Relaxed surfaces of Mg2AgAlS4 (Pmn21)

Miller indices refer to the conventional cell with roughly a = 8.0 Å, b = 6.8 Å, c = 6.4 Å. A slab's termination, or an adsorbate's site, needn't be the most stable one. Unless it was free, the lattice is the bulk crystal's, which may come from another functional.

A (110) slab (4 Ag, 4 Al, 8 Mg and 16 S atoms), relaxed in r2SCAN+rVV10:
32
Lattice="6.4575 0 0 0 10.4779 0 0 0 23.813" pbc="T T F"
S 0.658 2.542 7.195
S 4.068 10.24 7.641
Ag 2.975 1.972 7.777
Mg 6.273 0.516 8.058
S 0.766 5.982 8.453
Al 0.093 3.88 8.863
Mg 3.087 5.925 8.896
S 4.259 3.861 8.985
S 1.043 9.617 9.604
Al 3.304 9.713 9.645
Mg 0.047 7.492 10.218
S 4.062 7.645 10.214
S 0.85 3.144 10.894
Mg 3.295 2.921 11.029
S 3.957 0.605 11.339
Ag 0.051 0.748 11.343
Ag 3.28 6.656 12.47
S 0.728 6.799 12.474
Mg 0.066 4.482 12.784
S 4.079 4.259 12.919
S 0.834 10.237 13.599
Mg 3.276 10.39 13.595
Al 0.076 8.169 14.168
S 4.272 8.264 14.209
S 1.03 3.542 14.828
Mg 6.316 1.478 14.917
Al 3.322 3.524 14.95
S 3.995 1.422 15.36
Mg 3.044 6.888 15.755
Ag 6.204 5.431 16.036
S 0.839 7.642 16.172
S 3.887 4.862 16.618

A (230) slab (12 Ag, 12 Al, 24 Mg and 48 S atoms), relaxed in r2SCAN+rVV10:
96
Lattice="6.4575 0 0 0 27.5908 0 0 0 26.2435" pbc="T T F"
S 4.063 7.326 7.138
S 0.657 10.161 7.233
S 4.185 0.651 7.311
S 0.708 2.885 7.263
Ag 2.978 9.487 7.7
Mg 3.024 2.662 7.826
Mg 6.234 8.044 7.763
Al 6.256 1.001 7.876
S 3.79 24.568 8.871
S 1.027 6.364 8.977
Al 3.285 6.456 9.005
Al 0.098 11.168 9.128
S 4.034 4.295 9.203
S 4.258 11.126 9.227
S 0.774 13.305 9.158
S 4.074 17.713 9.202
Mg 3.328 26.819 9.185
S 0.811 27.167 9.162
Mg 0.01 4.216 9.261
S 0.721 20.486 9.335
Mg 3.098 13.178 9.586
Mg 6.291 18.337 9.747
Ag 6.037 24.766 9.719
Ag 3.075 19.905 9.834
S 3.978 7.475 10.9
S 0.851 10.018 10.953
S 1.054 16.668 10.986
Mg 3.343 23.661 11.01
Ag 0.087 7.573 11.096
Mg 3.299 9.821 11.067
Al 3.316 16.782 11.054
S 4.046 0.46 11.242
Ag 3.23 2.87 11.214
Mg 0.057 14.464 11.183
S 4.074 14.635 11.19
Al 0.111 21.4 11.245
Mg 0.041 0.613 11.287
S 0.684 2.983 11.276
S 4.31 21.464 11.42
S 0.91 23.518 11.37
Mg 3.278 6.37 12.961
S 3.956 17.777 12.998
Ag 0.05 17.851 13.03
Al 0.066 4.112 13.15
S 0.84 6.211 13.132
S 4.087 10.804 13.146
Mg 0.074 10.965 13.076
S 0.858 20.29 13.097
S 4.069 24.883 13.111
S 1.038 26.948 13.067
Al 3.295 26.981 13.094
S 4.267 4.145 13.177
Ag 3.279 13.242 13.213
S 0.727 13.316 13.246
Mg 3.303 20.128 13.167
Mg 0.05 24.723 13.282
S 1.082 9.63 14.824
S 4.139 7.575 14.874
S 3.913 0.519 14.968
Ag 0.001 0.632 15.029
Mg 3.269 2.889 14.957
S 0.817 3.042 15.001
Al 3.34 9.693 14.998
S 0.846 16.458 15.054
Mg 3.286 16.629 15.06
Ag 3.316 23.52 15.147
Mg 0.114 7.432 15.234
Al 0.087 14.311 15.19
Mg 0.07 21.272 15.176
S 4.283 14.425 15.257
S 4.08 21.075 15.291
S 0.749 23.618 15.344
Ag 6.303 11.188 16.409
Ag 2.808 6.327 16.525
Mg 3.062 12.756 16.497
Mg 6.327 17.915 16.657
S 3.949 10.608 16.909
S 0.845 13.38 17.042
S 1.029 19.967 17.017
S 0.805 26.798 17.041
Mg 3.239 26.877 16.982
S 4.04 3.926 17.081
Mg 0.099 4.274 17.059
S 4.002 17.788 17.086
Al 3.326 19.925 17.116
Al 0.056 24.637 17.239
S 4.256 24.729 17.266
S 0.562 6.526 17.373
Mg 6.253 0.84 18.417
Al 3.027 2.501 18.367
Ag 6.207 21.606 18.544
Mg 3.006 23.049 18.481
S 0.957 2.851 18.932
S 3.936 0.618 18.981
S 3.886 20.932 19.01
S 0.834 23.767 19.106

A (120) slab (8 Ag, 8 Al, 16 Mg and 32 S atoms), relaxed in r2SCAN+rVV10:
64
Lattice="6.4575 0 0 0 17.4083 0 0 0 27.7889" pbc="T T F"
S 4.066 0.629 7.1
S 0.648 3.423 7.47
Mg 6.27 1.221 7.697
Ag 2.951 2.673 7.856
S 3.995 14.661 8.565
S 1.053 16.828 8.73
Al 3.344 16.772 8.776
Mg 6.207 14.91 9.27
Al 0.083 4.191 9.46
S 4.249 4.16 9.563
S 0.753 6.321 9.739
Mg 3.077 6.143 10.133
S 3.972 10.744 10.21
Ag 3.378 13.203 10.532
S 3.972 0.267 10.816
S 0.783 13.341 10.795
Ag 0.077 0.395 10.928
Mg 6.169 11.193 10.885
Mg 3.294 2.581 11.163
S 0.846 2.85 11.155
Mg 0.015 7.253 11.857
S 4.033 7.473 11.864
S 0.994 9.481 11.942
Al 3.254 9.618 11.963
Al 0.083 14.201 12.771
S 4.289 14.181 12.781
Mg 3.307 16.397 12.775
S 0.852 16.305 12.915
Mg 0.063 3.586 13.343
S 4.068 3.42 13.352
Ag 3.231 5.838 13.691
S 0.683 5.903 13.797
S 3.911 10.411 13.992
Ag 0.002 10.476 14.098
Mg 3.292 12.728 14.446
S 0.839 12.894 14.437
S 4.081 0.008 14.874
S 1.06 2.133 15.008
Al 3.312 2.113 15.018
Mg 0.078 17.326 15.014
Al 0.026 6.696 15.825
S 4.223 6.833 15.847
S 0.804 8.84 15.925
Mg 3.244 9.061 15.932
S 4.075 13.464 16.634
Mg 0.065 13.733 16.626
Mg 2.94 5.121 16.904
Ag 3.306 15.919 16.86
S 4.012 2.972 16.993
S 0.743 16.047 16.973
Ag 0.149 3.111 17.257
S 0.743 5.57 17.579
Mg 6.306 10.171 17.656
S 3.981 9.993 18.049
S 1.02 12.154 18.226
Al 3.311 12.123 18.329
Mg 2.978 1.404 18.518
Al 0.116 16.95 19.013
S 4.282 16.894 19.059
S 0.766 1.653 19.224
Ag 6.179 13.641 19.933
Mg 3.041 15.093 20.092
S 3.877 12.89 20.319
S 0.837 15.685 20.689

A (010) slab (4 Ag, 4 Al, 8 Mg and 16 S atoms), relaxed in r2SCAN+rVV10:
32
Lattice="6.4575 0 0 0 8.0262 0 0 0 25.5767" pbc="T T F"
S 3.944 1.854 7.046
S 3.944 6.172 7.046
Mg 6.154 1.982 7.782
Mg 6.154 6.044 7.782
S 0.997 0 8.069
Al 3.29 0 8.079
Ag 3.361 4.013 8.246
S 0.763 4.013 8.526
S 3.933 0 10.303
Ag 0.027 0 10.475
Al 0.084 4.013 10.684
S 4.291 4.013 10.705
Mg 3.302 1.98 11.576
Mg 3.302 6.046 11.576
S 0.852 2.147 11.672
S 0.852 5.88 11.672
S 4.081 1.866 13.905
S 4.081 6.16 13.905
Mg 0.073 2.033 14.001
Mg 0.073 5.993 14.001
S 1.062 0 14.872
Al 3.313 0 14.893
Ag 3.255 4.013 15.101
S 0.704 4.013 15.274
S 3.992 0 17.051
Ag 0.132 0 17.331
Al 0.062 4.013 17.498
S 4.226 4.013 17.508
Mg 2.926 2.031 17.795
Mg 2.926 5.995 17.795
S 0.716 2.159 18.53
S 0.716 5.867 18.53

A (100) slab (4 Ag, 4 Al, 8 Mg and 16 S atoms), relaxed in r2SCAN+rVV10 with the first 16 atoms held:
32
Lattice="6.4575 0 0 0 6.7355 0 0 0 28.608" pbc="T T F"
S 3.9 0.962 11.213
Ag 6.448 1.093 11.213
S 0.986 5.45 11.213
Al 3.237 5.545 11.213
S 4.02 4.515 13.058
Mg 3.234 2.203 13.206
Mg 0.005 4.533 13.233
S 0.791 2.221 13.382
Al 0.008 1.19 15.226
S 4.215 1.285 15.226
Ag 3.219 5.643 15.226
S 0.671 5.773 15.226
S 0.791 2.221 17.071
Mg 3.234 2.203 17.246
Mg 0.005 4.533 17.219
S 4.02 4.515 17.395
S 4.225 1.452 7.065
S 0.628 5.716 7.132
Al 6.203 0.867 7.696
Ag 3.017 6.101 7.687
S 0.836 2.232 9.056
Mg 0.028 4.533 9.147
Mg 3.295 2.197 9.161
S 4.04 4.518 9.387
S 3.931 0.962 19.238
S 0.964 5.482 19.24
Al 3.234 5.541 19.26
Ag 0.094 1.255 19.372
Mg 2.891 2.374 20.917
Mg 6.297 4.077 20.859
S 3.954 4.54 21.135
S 0.704 2.066 21.663

A (100) slab (8 Ag, 8 Al, 16 Mg and 32 S atoms), relaxed in r2SCAN+rVV10:
64
Lattice="6.7355 0 0 0 12.9149 0 0 0 30.4256" pbc="T T F"
S 4.845 2.579 7.08
S 4.845 9.036 7.08
Mg 3.273 1.73 8.497
Mg 3.273 8.188 8.497
Al 5.688 3.418 8.875
Al 5.688 9.876 8.875
S 5.384 5.635 9.089
S 5.384 12.093 9.089
S 1.138 2.712 9.211
S 1.138 9.17 9.211
Ag 0.724 0.312 9.74
Ag 0.724 6.77 9.74
S 4.508 2.438 10.761
S 4.508 8.895 10.761
Mg 4.658 6.445 11.21
Mg 4.658 12.902 11.21
Mg 2.254 3.326 11.255
Mg 2.254 9.783 11.255
S 2.302 5.757 11.46
S 2.302 12.215 11.46
Ag 5.563 3.231 13.005
Ag 5.563 9.688 13.005
S 1.246 2.316 13.227
S 5.822 5.793 13.24
S 1.246 8.773 13.227
S 5.822 12.25 13.24
Al 1.224 0.06 13.287
Al 1.224 6.518 13.287
S 2.233 5.747 15.148
S 2.233 12.204 15.148
Mg 4.552 0.066 15.189
Mg 2.184 3.295 15.237
Mg 4.552 6.523 15.189
Mg 2.184 9.752 15.237
S 4.503 2.518 15.277
S 4.503 8.976 15.277
Al 5.511 3.289 17.139
Al 5.511 9.747 17.139
S 0.913 2.564 17.186
S 5.489 5.544 17.199
S 0.913 9.022 17.186
S 5.489 12.002 17.199
Ag 1.172 0.002 17.421
Ag 1.172 6.46 17.421
S 4.433 2.529 18.965
S 4.433 8.986 18.965
Mg 4.482 0.097 19.17
Mg 2.078 3.216 19.216
Mg 4.482 6.555 19.17
Mg 2.078 9.673 19.216
S 2.228 5.667 19.665
S 2.228 12.124 19.665
Ag 6.011 3.541 20.686
Ag 6.011 9.998 20.686
S 5.597 5.941 21.214
S 5.597 12.399 21.214
S 1.352 2.407 21.337
S 1.352 8.864 21.337
Al 1.047 0.19 21.551
Al 1.047 6.647 21.551
Mg 3.463 4.959 21.928
Mg 3.463 11.416 21.928
S 1.891 5.807 23.346
S 1.891 12.265 23.346

A (110) slab (6 Ag, 6 Al, 12 Mg and 24 S atoms), relaxed in r2SCAN+rVV10 with the first 24 atoms held:
48
Lattice="6.4575 0 0 0 10.4779 0 0 0 28.9725" pbc="T T F"
S 0.791 3.089 10.924
Mg 3.234 2.943 11.023
S 3.9 0.619 11.354
Ag 6.448 0.702 11.454
Ag 3.219 6.702 12.359
S 0.671 6.785 12.459
Mg 0.005 4.461 12.79
S 4.02 4.315 12.889
Mg 3.234 10.367 13.585
S 0.791 10.244 13.712
Al 0.008 8.169 14.108
S 4.215 8.23 14.181
S 0.986 3.503 14.791
Al 3.237 3.565 14.865
S 4.02 1.489 15.261
Mg 0.005 1.366 15.387
S 0.791 7.418 16.083
Mg 3.234 7.272 16.182
S 3.9 4.948 16.513
Ag 6.448 5.032 16.613
Ag 3.219 0.553 17.519
S 0.671 0.637 17.619
Mg 0.005 8.791 17.95
S 4.02 8.645 18.049
S 0.605 2.544 7.205
S 4.014 10.277 7.643
Ag 2.925 2.008 7.781
Mg 6.225 0.523 8.081
S 0.734 5.964 8.469
Al 0.062 3.863 8.894
Mg 3.057 5.937 8.88
S 4.224 3.874 8.996
S 0.993 9.637 9.64
Al 3.252 9.744 9.645
Mg 0.015 7.495 10.206
S 4.037 7.676 10.163
S 0.809 4.058 18.81
Mg 3.244 4.239 18.766
Al 0.024 1.989 19.327
S 4.221 2.097 19.332
S 0.995 7.86 19.977
Mg 6.286 5.797 20.092
Al 3.29 7.87 20.078
S 3.963 5.769 20.503
Mg 2.996 0.733 20.891
Ag 6.154 9.726 21.192
S 0.785 1.456 21.329
S 3.834 9.19 21.767
